Relaxed crystal structures

YAu2Ge2 (I4/mmm), relaxed in r2SCAN:
{"group": "I4/mmm", "cell": {"a": 4.348, "c": 10.47}, "sites": [["Y", "2a", 0, 0, 0], ["Au", "4d", 0, 0.5, 0.25], ["Ge", "4e", 0, 0, 0.3857]]}

YAuZn (Imm2), relaxed in r2SCAN:
{"group": "Imm2", "cell": {"a": 4.476, "b": 7.109, "c": 7.744}, "sites": [["Y", "2a", 0, 0, 0.54], ["Y", "2b", 0, 0.5, 0.4797], ["Au", "4d", 0, 0.2247, 0.1739], ["Zn", "4d", 0, 0.295, 0.8419]]}

YAu2 (Imma), relaxed in r2SCAN:
{"group": "Imma", "cell": {"a": 4.309, "b": 6.93, "c": 8.714}, "sites": [["Y", "4e", 0, 0.25, 0.5434], ["Au", "8h", 0, 0.0323, 0.1549]]}

YAuGe (Imm2), relaxed in r2SCAN:
{"group": "Imm2", "cell": {"a": 4.389, "b": 7.43, "c": 7.65}, "sites": [["Y", "2a", 0, 0, 0.54], ["Y", "2b", 0, 0.5, 0.4878], ["Au", "4d", 0, 0.2076, 0.1858], ["Ge", "4d", 0, 0.2561, 0.8533]]}

Y2Au3Si (Cm), relaxed in r2SCAN:
{"group": "Im", "cell": {"a": 7.083, "b": 4.381, "c": 7.967, "beta": 91.35}, "sites": [["Y", "2a", 0, 0, 0.545], ["Y", "2a", 0.4852, 0, 0.4618], ["Au", "2a", 0.2152, 0, 0.1343], ["Au", "2a", 0.7833, 0, 0.1871], ["Au", "2a", 0.6897, 0, 0.8419], ["Si", "2a", 0.3066, 0, 0.8334]]}

YAu2Be2 (I4/mmm), relaxed in r2SCAN:
{"group": "I4/mmm", "cell": {"a": 4.088, "c": 9.946}, "sites": [["Y", "2a", 0, 0, 0], ["Be", "4d", 0, 0.5, 0.25], ["Au", "4e", 0, 0, 0.3634]]}

YAuGe (P-6m2), relaxed in r2SCAN:
{"group": "P-6m2", "cell": {"a": 4.408, "c": 7.438}, "sites": [["Y", "1a", 0, 0, 0], ["Y", "1b", 0, 0, 0.5], ["Au", "2h", "1/3", "2/3", 0.2114], ["Ge", "2i", "2/3", "1/3", 0.2849]]}

Y2Au2Zn (Immm), relaxed in r2SCAN:
{"group": "Immm", "cell": {"a": 4.185, "b": 6.254, "c": 8.476}, "sites": [["Zn", "2a", 0, 0, 0], ["Au", "4h", 0, 0.2263, 0.5], ["Y", "4j", 0.5, 0, 0.293]]}
